Relaxed point defects in PtB (R-3m)

Each is one defect in a periodic cell, named by the atoms that it adds and removes. Nearby atoms may have rearranged, and its site needn't be the most stable one. Unless it was free, the lattice is the bulk crystal's, which may come from another functional.

Al in place of one B atom (AlB35Pt36), relaxed in r2SCAN:
72
Lattice="7.6975 0.8888 5.6706 3.079 7.1106 -5.6706 0 8.8883 5.6706" pbc="T T T"
Pt 4.646 7.995 -4.009
Pt 1.541 4.446 -1.653
Pt 6.151 7.111 -1.682
Pt 4.611 9.773 -1.661
Pt 3.037 12.432 -1.594
Pt 3.078 7.112 -1.466
B 3.081 3.594 -0.46
B 7.705 6.225 -0.52
B 6.159 8.886 -0.525
B 4.628 11.573 -0.517
B 3.078 14.236 -0.503
B 1.476 6.187 -0.437
B 4.685 6.191 -0.443
B 3.071 8.961 -0.443
B 6.234 7.1 0.444
B 9.298 7.135 0.447
B 6.192 12.48 0.418
B 1.507 4.396 0.481
B 4.659 4.402 0.458
B 4.648 9.843 0.463
B 7.692 9.764 0.476
B 3.067 12.461 0.527
Al 3.079 7.11 1.033
Pt 6.194 3.449 1.638
Pt 7.821 6.23 1.632
Pt 6.141 8.867 1.611
Pt 7.678 11.542 1.622
Pt 4.683 11.652 1.632
Pt 6.146 14.238 1.602
Pt 3.093 3.613 1.664
Pt 9.232 8.894 1.651
Pt 3.076 9.322 1.75
Pt 3.11 14.244 1.654
Pt 1.151 6.024 1.757
Pt 5.001 6.018 1.754
Pt 4.642 2.649 4.01
Pt 7.7 2.662 4
Pt 3.094 5.31 3.975
Pt 1.513 8.023 3.984
Pt 4.638 8.024 3.957
Pt 7.712 7.986 3.987
Pt 6.152 10.673 3.982
Pt 9.23 10.661 4.004
Pt 4.61 13.34 4
Pt 7.678 13.333 3.991
Pt 6.207 5.301 4.063
Pt 3.071 10.714 4.068
B 3.077 7.12 5.099
B 6.139 7.106 5.144
B 7.686 9.761 5.144
B 6.175 1.759 5.17
B 4.628 4.433 5.151
B 7.719 4.407 5.211
B 1.539 9.781 5.182
B 4.615 9.785 5.151
B 6.153 12.429 5.16
B 9.191 12.441 5.19
B 7.714 2.61 6.133
B 1.544 8.019 6.116
B 4.57 8.015 6.073
B 7.613 7.98 6.112
B 6.162 10.607 6.111
B 9.197 10.719 6.131
B 7.667 13.341 6.122
B 6.166 5.299 6.187
B 3.083 10.711 6.192
Pt 7.667 4.331 7.346
Pt 6.028 7.103 7.296
Pt 7.706 9.743 7.289
Pt 4.611 9.763 7.295
Pt 9.173 12.522 7.333
Pt 6.152 8.88 9.656
